Relaxed surfaces of Al7Ti3 (P-4m2)

Miller indices refer to the conventional cell with roughly a = 3.9 Å, c = 20.4 Å. A slab's termination, or an adsorbate's site, needn't be the most stable one. Unless it was free, the lattice is the bulk crystal's, which may come from another functional.

A (115) slab with N added as an adsorbate (Al56NTi24), relaxed in HSE06+D4 with the first 40 atoms held:
81
Lattice="5.5502 0 0 2.7751 24.5982 0 0 0 21.7332" pbc="T T F"
Al 2.766 3.475 5.903
Al 5.557 3.507 5.905
Al 1.36 1.024 5.951
Al 4.165 5.996 6.049
Al 2.728 13.278 6.034
Al 2.833 18.207 6.026
Al 4.204 20.692 5.98
Al 6.994 20.67 5.999
Al 5.63 23.185 6.035
Al 4.14 10.815 6.096
Al 5.506 13.284 6.052
Al 6.861 15.784 6.117
Ti 4.188 1.085 6.245
Ti 1.389 5.841 6.24
Ti 2.832 23.094 6.195
Al 2.725 8.399 6.285
Al 5.58 8.399 6.287
Ti 4.11 15.684 6.268
Ti 5.551 18.275 6.346
Ti 1.365 10.883 6.435
Al 2.766 1.918 8.337
Ti 4.164 4.289 8.333
Al 5.58 1.914 8.355
Al 1.388 4.34 8.413
Al 4.144 19.145 8.44
Al 6.963 19.146 8.431
Ti 5.569 21.505 8.407
Al 6.932 23.976 8.382
Al 2.782 6.804 8.495
Al 5.544 6.806 8.5
Al 2.779 11.759 8.512
Al 5.516 11.76 8.518
Ti 6.918 14.115 8.487
Al 4.146 14.221 8.53
Al 5.561 16.58 8.462
Ti 2.777 16.749 8.547
Al 2.791 21.61 8.458
Ti 4.163 24.111 8.478
Al 1.382 9.237 8.582
Ti 4.16 9.37 8.651
Ti 1.381 2.704 10.555
Al 4.155 2.834 10.62
Al 2.736 0.31 10.694
Al 5.55 0.309 10.7
Al 2.761 5.277 10.711
Al 5.547 5.279 10.716
Ti 4.182 12.583 10.709
Ti 2.773 19.922 10.666
Al 4.142 22.448 10.674
Ti 6.91 22.543 10.702
Al 4.158 7.751 10.81
Al 2.794 15.029 10.753
Ti 5.571 15.163 10.776
Al 4.141 17.524 10.775
Al 6.965 17.515 10.787
Al 5.566 20.099 10.757
Ti 1.374 7.793 10.866
Al 2.824 10.162 10.894
Al 5.562 10.165 10.869
Al 6.943 12.694 10.852
Ti 4.137 1.187 12.77
Ti 5.55 18.397 12.847
Al 2.794 3.665 12.898
Al 5.49 3.666 12.899
Ti 4.114 20.994 12.928
Ti 4.153 6.217 12.977
Al 5.6 13.535 13.032
Al 1.362 1.257 13.094
Ti 1.482 10.988 13.104
Ti 2.835 13.538 13.143
Al 6.857 20.884 13.082
Al 5.502 23.369 13.148
Al 1.362 6.061 13.182
Al 4.216 16.007 13.248
Al 6.99 16.019 13.225
Al 2.838 18.486 13.165
Al 2.725 23.38 13.155
Al 2.747 8.458 13.262
Al 4.258 11.081 13.292
Al 5.517 8.555 13.363
N 2.751 11.917 14.058

A (115) slab with N added as an adsorbate (Al56NTi24), relaxed in HSE06+D4 with the first 40 atoms held:
81
Lattice="5.5502 0 0 2.7751 24.5982 0 0 0 21.7332" pbc="T T F"
Al 2.766 3.475 5.903
Al 5.557 3.507 5.905
Al 1.36 1.024 5.951
Al 4.165 5.996 6.049
Al 2.728 13.278 6.034
Al 2.833 18.207 6.026
Al 4.204 20.692 5.98
Al 6.994 20.67 5.999
Al 5.63 23.185 6.035
Al 4.14 10.815 6.096
Al 5.506 13.284 6.052
Al 6.861 15.784 6.117
Ti 4.188 1.085 6.245
Ti 1.389 5.841 6.24
Ti 2.832 23.094 6.195
Al 2.725 8.399 6.285
Al 5.58 8.399 6.287
Ti 4.11 15.684 6.268
Ti 5.551 18.275 6.346
Ti 1.365 10.883 6.435
Al 2.766 1.918 8.337
Ti 4.164 4.289 8.333
Al 5.58 1.914 8.355
Al 1.388 4.34 8.413
Al 4.144 19.145 8.44
Al 6.963 19.146 8.431
Ti 5.569 21.505 8.407
Al 6.932 23.976 8.382
Al 2.782 6.804 8.495
Al 5.544 6.806 8.5
Al 2.779 11.759 8.512
Al 5.516 11.76 8.518
Ti 6.918 14.115 8.487
Al 4.146 14.221 8.53
Al 5.561 16.58 8.462
Ti 2.777 16.749 8.547
Al 2.791 21.61 8.458
Ti 4.163 24.111 8.478
Al 1.382 9.237 8.582
Ti 4.16 9.37 8.651
Ti 1.383 2.708 10.555
Al 4.158 2.839 10.619
Al 2.74 0.316 10.693
Al 5.554 0.314 10.7
Al 2.765 5.281 10.714
Al 5.553 5.28 10.724
Ti 4.146 12.54 10.744
Al 2.799 15.048 10.737
Ti 2.78 19.937 10.662
Al 4.146 22.458 10.67
Ti 6.917 22.549 10.701
Al 4.158 7.75 10.812
Al 2.782 10.15 10.833
Al 5.536 10.145 10.848
Al 6.908 12.701 10.804
Ti 5.601 15.145 10.842
Al 4.145 17.524 10.787
Al 6.967 17.538 10.775
Al 5.571 20.107 10.755
Ti 1.382 7.801 10.876
Ti 4.142 1.198 12.769
Ti 5.562 18.425 12.849
Al 2.795 3.675 12.896
Al 5.498 3.671 12.903
Ti 4.126 21.014 12.924
Ti 4.153 6.222 12.987
Ti 1.384 10.957 13.039
Al 1.366 1.266 13.092
Al 4.131 10.955 13.104
Ti 2.717 13.652 13.107
Al 6.87 20.907 13.083
Al 5.51 23.382 13.147
Al 1.374 6.068 13.185
Al 5.434 13.521 13.2
Al 7.022 16.13 13.177
Al 2.849 18.529 13.177
Al 2.732 23.392 13.155
Al 2.756 8.526 13.343
Al 5.539 8.537 13.338
Al 4.238 16.02 13.32
N 6.952 12.612 13.896
